Relaxed crystal structures

Sr3HgN (Pm-3m), relaxed in r2SCAN:
{"group": "Pm-3m", "cell": {"a": 5.238}, "sites": [["Sr", "3c", 0, 0.5, 0.5], ["Hg", "1a", 0, 0, 0], ["N", "1b", 0.5, 0.5, 0.5]]}
